Relaxed structures from a DFT study of these cases:
- an inhibitor layer of trimethoxy(propyl)silane (bound by Si(nPr)(OMe)3 → SiC6H15O3* + ½ H2) on bare Ru(0001)
- a full inhibitor layer of trimethoxy(propyl)silane (bound by Si(nPr)(OMe)3 → SiC6H15O3* + ½ H2) on bare Ru(0001)

They can include metastable forms and reference structures, such as a clean host or a free molecule. Learned potentials proposed many of the starting structures, and made any amorphous part.

A slab (C12H30O6Ru100Si2), relaxed in r2SCAN+rVV10 with the first 50 atoms held:
150
Lattice="13.485 0 0 -6.7425 11.6784 0 0 0 25" pbc="T T F"
Ru 0 1.557 6
Ru 2.697 1.557 6
Ru 5.394 1.557 6
Ru 8.091 1.557 6
Ru 10.788 1.557 6
Ru -1.349 3.893 6
Ru 1.348 3.893 6
Ru 4.045 3.893 6
Ru 6.742 3.893 6
Ru 9.439 3.893 6
Ru -2.697 6.229 6
Ru 0 6.229 6
Ru 2.697 6.229 6
Ru 5.394 6.229 6
Ru 8.091 6.229 6
Ru -4.046 8.564 6
Ru -1.349 8.564 6
Ru 1.348 8.564 6
Ru 4.045 8.564 6
Ru 6.742 8.564 6
Ru -5.394 10.9 6
Ru -2.697 10.9 6
Ru 0 10.9 6
Ru 2.697 10.9 6
Ru 5.394 10.9 6
Ru 1.348 0.779 8.126
Ru 4.045 0.779 8.126
Ru 6.742 0.779 8.126
Ru 9.439 0.779 8.126
Ru 12.136 0.779 8.126
Ru 0 3.114 8.126
Ru 2.697 3.114 8.126
Ru 5.394 3.114 8.126
Ru 8.091 3.114 8.126
Ru 10.788 3.114 8.126
Ru -1.349 5.45 8.126
Ru 1.348 5.45 8.126
Ru 4.045 5.45 8.126
Ru 6.742 5.45 8.126
Ru 9.439 5.45 8.126
Ru -2.697 7.786 8.126
Ru 0 7.786 8.126
Ru 2.697 7.786 8.126
Ru 5.394 7.786 8.126
Ru 8.091 7.786 8.126
Ru -4.046 10.121 8.126
Ru -1.349 10.121 8.126
Ru 1.348 10.121 8.126
Ru 4.045 10.121 8.126
Ru 6.742 10.121 8.126
Ru 5.399 1.554 10.245
Ru 6.741 3.895 10.247
Ru 9.442 3.896 10.25
Ru -2.694 6.225 10.244
Ru -1.349 8.57 10.246
Ru 4.044 8.566 10.25
Ru 6.746 8.563 10.247
Ru -2.697 10.899 10.243
Ru 5.391 10.901 10.25
Ru -0.002 1.553 10.257
Ru 2.693 1.56 10.251
Ru 8.088 1.553 10.259
Ru 10.788 1.557 10.254
Ru -1.346 3.893 10.252
Ru 1.347 3.894 10.266
Ru 4.042 3.895 10.259
Ru -0.002 6.227 10.254
Ru 2.699 6.231 10.262
Ru 5.394 6.226 10.251
Ru 8.087 6.231 10.255
Ru -4.052 8.566 10.262
Ru 1.349 8.563 10.258
Ru -5.393 10.898 10.254
Ru 0.002 10.907 10.252
Ru 2.694 10.901 10.267
Ru 1.357 0.747 12.298
Ru 12.147 0.749 12.285
Ru 4.008 0.781 12.29
Ru 6.708 0.806 12.348
Ru 9.467 0.793 12.346
Ru -0.005 3.086 12.339
Ru 2.722 3.094 12.285
Ru 5.368 3.129 12.311
Ru 10.768 3.119 12.276
Ru 8.107 3.152 12.291
Ru -1.382 5.468 12.342
Ru 1.375 5.465 12.347
Ru 4.072 5.464 12.3
Ru 6.741 5.461 12.306
Ru 9.408 5.455 12.29
Ru -2.718 7.805 12.307
Ru -0.001 7.802 12.274
Ru 2.728 7.788 12.286
Ru 5.397 7.787 12.305
Ru 8.075 7.785 12.304
Ru -4.044 10.13 12.307
Ru -1.378 10.114 12.28
Ru 1.342 10.094 12.34
Ru 4.085 10.101 12.292
Ru 6.735 10.121 12.307
H 5.471 2.842 14.419
H -2.54 7.572 14.376
C 6.458 0.878 14.508
C -1.578 5.617 14.499
O 9.39 0.743 14.588
O -0.084 3.148 14.597
H 8.043 3.202 14.623
O 1.292 5.495 14.638
O 1.233 10.148 14.594
H 5.621 0.187 14.69
H -0.807 7.636 14.736
H -2.484 5.051 14.762
H 1.747 8.188 14.859
H 0.345 1.175 14.967
H 1.751 2.252 15.031
H 3.189 6.19 14.985
C -1.722 7.064 14.96
Si 7.966 0.064 15.104
H 11.373 0.818 15.111
C 6.136 2.251 15.105
H 10.522 2.382 15.109
Si -0.114 4.743 15.114
C 0.694 2.157 15.297
H 2.986 4.453 15.268
C 1.964 9.15 15.33
H 3.039 9.341 15.273
C 10.438 1.322 15.371
C 2.517 5.432 15.394
C 7.333 3.114 15.466
H 7.033 4.133 15.72
H 5.497 2.134 15.993
H 7.89 2.69 16.308
H 10.215 1.202 16.431
H 0.563 2.272 16.373
H 2.303 5.624 16.446
C -2.109 7.275 16.423
H 1.634 9.145 16.371
H -2.277 8.336 16.625
O 8.18 0.015 16.738
H -3.033 6.74 16.656
O 0.064 4.665 16.752
H -1.323 6.916 17.09
H -1.963 4.427 17.202
H -0.127 10.451 17.351
H 6.343 0.511 17.581
C -0.97 4.187 17.597
C 0.356 11.399 17.61
H -0.899 3.102 17.724
H -0.864 4.658 18.575
H 0.75 11.323 18.624
